Relaxed structures from a DFT study of gaseous SiH(OEt); name: ethoxohydridosilicon

They can include metastable forms and fragments. An ion may have rearranged or come apart. Learned potentials proposed many of the starting structures.

The neutral form of SiH(OEt) (2 C, 6 H, 1 O and 1 Si atoms, singlet), relaxed in ωB97X-D3(BJ):
10
pbc="F F F"
Si -0.811 -1.521 1.879
H 0.446 -0.787 2.398
C -0.214 0.984 -0.758
C 0.365 -0.356 -0.347
O -0.633 -1.148 0.293
H 0.536 1.57 -1.296
H -0.528 1.551 0.122
H -1.08 0.843 -1.408
H 0.709 -0.914 -1.222
H 1.21 -0.222 0.337

The cation of SiH(OEt) (2 C, 6 H, 1 O and 1 Si atoms, charge +1, doublet), relaxed in ωB97X-D3(BJ):
10
pbc="F F F"
Si -0.014 -1.04 1.963
H 0.593 -1.003 3.336
C -0.576 -0.122 -1.132
C 0.409 0.662 -0.302
O 0.525 0.101 1.053
H -0.634 0.323 -2.127
H -1.578 -0.09 -0.695
H -0.256 -1.161 -1.252
H 1.423 0.632 -0.699
H 0.108 1.697 -0.145

The anion of SiH(OEt) (2 C, 6 H, 1 O and 1 Si atoms, charge -1, doublet), relaxed in ωB97X-D3(BJ):
10
pbc="F F F"
Si -1.591 -1.558 1.116
H -0.939 -0.486 2.049
C 0.117 0.983 -0.58
C 0.561 -0.428 -0.208
O -0.503 -1.329 -0.227
H 0.965 1.68 -0.578
H -0.628 1.329 0.14
H -0.34 0.985 -1.575
H 1.325 -0.771 -0.925
H 1.032 -0.405 0.788
